Relaxed structures: I-42m Cu2CdSnS4(001) on Fm-3m LiBr(100)

1 cell of Cu2CdSnS4(001) on 2 of LiBr(100), with [100] along [001]; the film is strained by −2.1% and −2.1% in the plane and +3.0% along its normal. The learned potential PET-MAD placed the film on the substrate, for up to three pairs of terminations. DFT then relaxed up to 6 Å on each side of the interface, with the rest of the substrate held and the rest of the film rigid, and the same atoms of each slab alone.

The interface (14 Br, 5 Cd, 10 Cu, 14 Li, 20 S and 5 Sn atoms), relaxed in r2SCAN+rVV10:
68
Lattice="3.8478 3.8478 0 -3.8478 3.8478 0 0 0 57.6" pbc="T T F"
Br -1.922 5.768 6.558
Br 1.925 5.768 6.558
Li 0.002 0.001 6.793
Li 0.002 3.849 6.793
Li -1.912 1.931 9.272
Li -1.912 5.779 9.272
Br 0.002 3.845 9.355
Br 0.002 7.692 9.355
Li 0 0 12.038
Br -1.924 1.924 12.038
Br 1.924 1.924 12.038
Li 0 3.848 12.038
Br 0 0 14.759
Li -1.924 1.924 14.759
Li 1.924 1.924 14.759
Br 0 3.848 14.759
Li 0 0 17.48
Br -1.924 1.924 17.48
Br 1.924 1.924 17.48
Li 0 3.848 17.48
Li -1.894 1.911 20.188
Li 1.893 1.934 20.192
Br -0.009 3.862 20.18
Br 0.007 7.676 20.18
Li -0.056 3.952 22.828
Li 0.046 7.585 22.828
Br -1.883 1.889 22.895
Br 1.873 1.95 22.894
Cu -0.027 1.916 25.096
S -0.066 4.028 25.535
S 0.036 7.5 25.534
Sn -1.939 3.845 27.058
Cd 1.909 3.846 27.091
S -1.933 1.991 28.631
S -1.95 5.7 28.63
Cu -0.018 5.771 29.849
Cu -0.018 1.922 29.867
S 0.044 3.848 31.091
S 3.767 3.845 31.093
Cd -1.941 3.845 32.649
Sn 1.906 3.843 32.651
S 1.902 1.982 34.208
S 1.909 5.706 34.206
Cu -0.02 1.923 35.449
Cu -0.018 5.77 35.446
S -3.804 3.848 36.684
S -0.081 3.845 36.686
Sn -1.942 3.843 38.244
Cd 1.907 3.845 38.242
S -1.945 1.982 39.801
S -1.939 5.706 39.799
Cu -0.018 1.922 41.04
Cu -0.02 5.771 41.042
S 0.044 3.848 42.277
S 3.767 3.845 42.279
Cd -1.941 3.845 43.835
Sn 1.906 3.843 43.837
S 1.902 1.982 45.394
S 1.909 5.706 45.392
Cu -0.02 1.919 46.638
Cu -0.017 5.764 46.64
S -3.81 3.845 47.851
S -0.077 3.84 47.854
Sn -1.944 3.838 49.416
Cd 1.907 3.839 49.45
S -1.761 5.673 50.99
S 1.714 5.852 50.99
Cu -0.023 1.914 51.08

The strained slab of I-42m Cu2CdSnS4(001) alone (5 Cd, 10 Cu, 20 S and 5 Sn atoms), relaxed in r2SCAN+rVV10:
40
Lattice="3.8478 3.8478 0 -3.8478 3.8478 0 0 0 40.32" pbc="T T F"
Cu -0.022 1.922 7.306
S -0.107 4.036 7.401
S 0.065 7.504 7.4
Sn -1.945 3.844 8.989
Cd 1.903 3.844 8.958
S -1.943 1.973 10.543
S -1.95 5.714 10.544
Cu -0.023 1.917 11.776
Cu -0.022 5.765 11.767
S 0.038 3.842 13.008
S 3.76 3.84 13.009
Cd -1.948 3.839 14.565
Sn 1.899 3.838 14.568
S 1.896 1.976 16.124
S 1.902 5.701 16.122
Cu -0.026 1.918 17.365
Cu -0.024 5.764 17.363
S -3.81 3.842 18.601
S -0.088 3.84 18.602
Sn -1.949 3.838 20.161
Cd 1.9 3.839 20.159
S -1.952 1.976 21.718
S -1.946 5.701 21.715
Cu -0.024 1.917 22.956
Cu -0.026 5.766 22.958
S 0.038 3.842 24.194
S 3.76 3.84 24.196
Cd -1.948 3.839 25.752
Sn 1.899 3.838 25.754
S 1.896 1.976 27.311
S 1.902 5.701 27.309
Cu -0.027 1.913 28.554
Cu -0.024 5.758 28.556
S -3.817 3.84 29.768
S -0.083 3.834 29.771
Sn -1.951 3.832 31.333
Cd 1.9 3.833 31.367
S -1.767 5.668 32.906
S 1.708 5.846 32.906
Cu -0.029 1.908 32.996
